Relaxed crystal structures

Ba2CuUO6 (I4/m), relaxed in HSE06:
{"group": "I4/m", "cell": {"a": 5.749, "c": 8.974}, "sites": [["Ba", "4d", 0, 0.5, 0.25], ["Cu", "2a", 0, 0, 0], ["U", "2b", 0, 0, 0.5], ["O", "4e", 0, 0, 0.2772], ["O", "8h", 0.2198, 0.2678, 0]]}
